Relaxed crystal structures

BaCa2P2 (P-3m1), relaxed in LAK:
{"group": "P-3m1", "cell": {"a": 4.777, "c": 7.911}, "sites": [["Ba", "1a", 0, 0, 0], ["Ca", "2d", "1/3", "2/3", 0.3637], ["P", "2d", "1/3", "2/3", 0.7389]]}

Ba7Ca16ZnP16 (P3m1), relaxed in LAK:
{"group": "P3m1", "cell": {"a": 9.519, "c": 15.884}, "sites": [["Zn", "1a", 0, 0, 0.1062], ["Ba", "3d", 0.4939, 0.5061, -0.0112], ["Ba", "1a", 0, 0, 0.5029], ["Ba", "3d", 0.5017, 0.4983, 0.5012], ["Ca", "3d", 0.1733, 0.8267, 0.1833], ["Ca", "1c", "2/3", "1/3", 0.1734], ["Ca", "3d", 0.1671, 0.8329, 0.6795], ["Ca", "1c", "2/3", "1/3", 0.69], ["P", "3d", 0.1667, 0.8333, 0.3697], ["P", "1c", "2/3", "1/3", 0.3559], ["P", "3d", 0.1737, 0.8263, 0.8624], ["P", "1c", "2/3", "1/3", 0.8756], ["Ca", "3d", 0.836, 0.164, 0.3182], ["Ca", "1b", "1/3", "2/3", 0.3243], ["Ca", "3d", 0.8414, 0.1586, 0.8242], ["Ca", "1b", "1/3", "2/3", 0.8054], ["P", "3d", 0.8461, 0.1539, 0.1301], ["P", "1b", "1/3", "2/3", 0.1293], ["P", "3d", 0.8323, 0.1677, 0.6306], ["P", "1b", "1/3", "2/3", 0.6197]]}

Ba24Ca47Si3P46 (P31m), relaxed in LAK:
{"group": "P31m", "cell": {"a": 16.536, "c": 15.857}, "sites": [["Si", "1a", 0, 0, 0.1936], ["Ca", "6d", 0.3276, 0.1665, 0.1835], ["Ca", "3c", 0.4979, 0, 0.182], ["Ca", "2b", "1/3", "2/3", 0.183], ["P", "1a", 0, 0, 0.3449], ["P", "6d", 0.3296, 0.1662, 0.3687], ["P", "3c", 0.4978, 0, 0.3682], ["Si", "2b", "1/3", "2/3", 0.3732], ["Ca", "1a", 0, 0, 0.6792], ["Ca", "6d", 0.3338, 0.1662, 0.6818], ["Ca", "3c", 0.5011, 0, 0.6821], ["Ca", "2b", "1/3", "2/3", 0.6791], ["P", "1a", 0, 0, 0.8675], ["P", "6d", 0.3318, 0.1649, 0.8708], ["P", "3c", 0.5006, 0, 0.87], ["P", "2b", "1/3", "2/3", 0.8696], ["P", "3c", 0.1353, 0, 0.1439], ["P", "3c", 0.6664, 0, 0.13], ["P", "6d", 0.4932, 0.1644, 0.1279], ["Ca", "3c", 0.1654, 0, 0.3215], ["Ca", "3c", 0.6635, 0, 0.3186], ["Ca", "6d", 0.4975, 0.1667, 0.317], ["P", "3c", 0.166, 0, 0.628], ["P", "3c", 0.6684, 0, 0.6328], ["P", "6d", 0.499, 0.1653, 0.6328], ["Ca", "3c", 0.1663, 0, 0.8156], ["Ca", "3c", 0.668, 0, 0.8189], ["Ca", "6d", 0.5011, 0.1676, 0.8176], ["Ba", "3c", 0.8367, 0, -0.0009], ["Ba", "3c", 0.3405, 0, -0.0062], ["Ba", "6d", 0.4992, 0.3319, 0.0007], ["Ba", "3c", 0.8263, 0, 0.5015], ["Ba", "3c", 0.3348, 0, 0.4995], ["Ba", "6d", 0.5029, 0.3351, 0.4981]]}

Na3Ba24Ca46P47 (P31m), relaxed in r2SCAN:
{"group": "P31m", "cell": {"a": 16.527, "c": 15.689}, "sites": [["Ca", "1a", 0, 0, 0.17], ["Ca", "6d", 0.3332, 0.1673, 0.1756], ["Ca", "3c", 0.4956, 0, 0.1748], ["Na", "2b", "1/3", "2/3", 0.1723], ["Na", "1a", 0, 0, 0.4833], ["P", "6d", 0.3345, 0.169, 0.365], ["P", "3c", 0.4972, 0, 0.3641], ["P", "2b", "1/3", "2/3", 0.3755], ["Ca", "1a", 0, 0, 0.6819], ["Ca", "6d", 0.3329, 0.1661, 0.6781], ["Ca", "3c", 0.4966, 0, 0.68], ["Ca", "2b", "1/3", "2/3", 0.6786], ["P", "1a", 0, 0, 0.868], ["P", "6d", 0.3311, 0.1659, 0.8651], ["P", "3c", 0.498, 0, 0.8672], ["P", "2b", "1/3", "2/3", 0.8662], ["P", "3c", 0.1648, 0, 0.129], ["P", "3c", 0.665, 0, 0.124], ["P", "6d", 0.4953, 0.1642, 0.1222], ["Ca", "3c", 0.1718, 0, 0.3153], ["Ca", "3c", 0.662, 0, 0.31], ["Ca", "6d", 0.5057, 0.1731, 0.3084], ["P", "3c", 0.1614, 0, 0.617], ["P", "3c", 0.6632, 0, 0.6291], ["P", "6d", 0.4985, 0.1668, 0.6269], ["Ca", "3c", 0.166, 0, 0.8144], ["Ca", "3c", 0.6641, 0, 0.8177], ["Ca", "6d", 0.4994, 0.1674, 0.8172], ["Ba", "3c", 0.8309, 0, -0.0052], ["Ba", "3c", 0.3332, 0, -0.0041], ["Ba", "6d", 0.5049, 0.3351, 0.0011], ["Ba", "3c", 0.8057, 0, 0.4994], ["Ba", "3c", 0.3353, 0, 0.4929], ["Ba", "6d", 0.5054, 0.3373, 0.4962]]}
